Relaxed crystal structures

SrNi (P63/mmc), relaxed in r2SCAN:
{"group": "P6_3/mmc", "cell": {"a": 5.102, "c": 4.55}, "sites": [["Ni", "2a", 0, 0, 0], ["Sr", "2c", "1/3", "2/3", 0.25]]}

SrNi12 (I4/mmm), relaxed in r2SCAN:
{"group": "I4/mmm", "cell": {"a": 8.292, "c": 4.643}, "sites": [["Sr", "2a", 0, 0, 0], ["Ni", "8f", 0.25, 0.25, 0.25], ["Ni", "8i", 0.358, 0, 0], ["Ni", "8j", 0.261, 0.5, 0]]}

Ni8B (Fm-3m), relaxed in r2SCAN:
{"group": "Fm-3m", "cell": {"a": 7.178}, "sites": [["B", "4a", 0, 0, 0], ["Ni", "24e", 0.2618, 0, 0], ["Ni", "8c", 0.25, 0.25, 0.25]]}

Ni5B (Cmcm), relaxed in r2SCAN:
{"group": "Cmcm", "cell": {"a": 2.601, "b": 8.292, "c": 10.719}, "sites": [["Ni", "4c", 0, 0.7078, 0.25], ["Ni", "8f", 0, 0.4213, 0.1333], ["Ni", "8f", 0, 0.147, 0.0542], ["B", "4c", 0, 0.0266, 0.25]]}

Ni6B (Ccce), relaxed in r2SCAN:
{"group": "Ccce", "origin": 1, "cell": {"a": 4.813, "b": 11.902, "c": 4.804}, "sites": [["B", "4a", 0, 0, 0], ["Ni", "16i", 0.1804, 0.0915, 0.3189], ["Ni", "8f", 0, 0.2357, 0]]}

SrNi3 (R-3m), relaxed in r2SCAN:
{"group": "R-3m", "cell": {"a": 4.038, "c": 15.322}, "sites": [["Ni", "3a", 0, 0, 0], ["Ni", "6c", 0, 0, 0.3153], ["Sr", "3b", 0, 0, 0.5]]}

SrNi6 (P-31m), relaxed in PBEsol:
{"group": "P-31m", "cell": {"a": 4.151, "c": 7.256}, "sites": [["Sr", "1a", 0, 0, 0], ["Ni", "6k", 0.3362, 0, 0.3615]]}

SrNi3 (R-3m), relaxed in PBEsol:
{"group": "R-3m", "cell": {"a": 4.017, "c": 15.095}, "sites": [["Ni", "3a", 0, 0, 0], ["Ni", "6c", 0, 0, 0.3147], ["Sr", "3b", 0, 0, 0.5]]}

SrNi4 (R-3m), relaxed in r2SCAN:
{"group": "R-3m", "cell": {"a": 4.667, "c": 15.934}, "sites": [["Ni", "3a", 0, 0, 0], ["Ni", "9e", 0.5, 0, 0], ["Sr", "3b", 0, 0, 0.5]]}

SrNi5 (F-43m), relaxed in r2SCAN:
{"group": "F-43m", "cell": {"a": 6.954}, "sites": [["Sr", "4a", 0, 0, 0], ["Ni", "4c", 0.25, 0.25, 0.25], ["Ni", "16e", 0.6227, 0.6227, 0.6227]]}
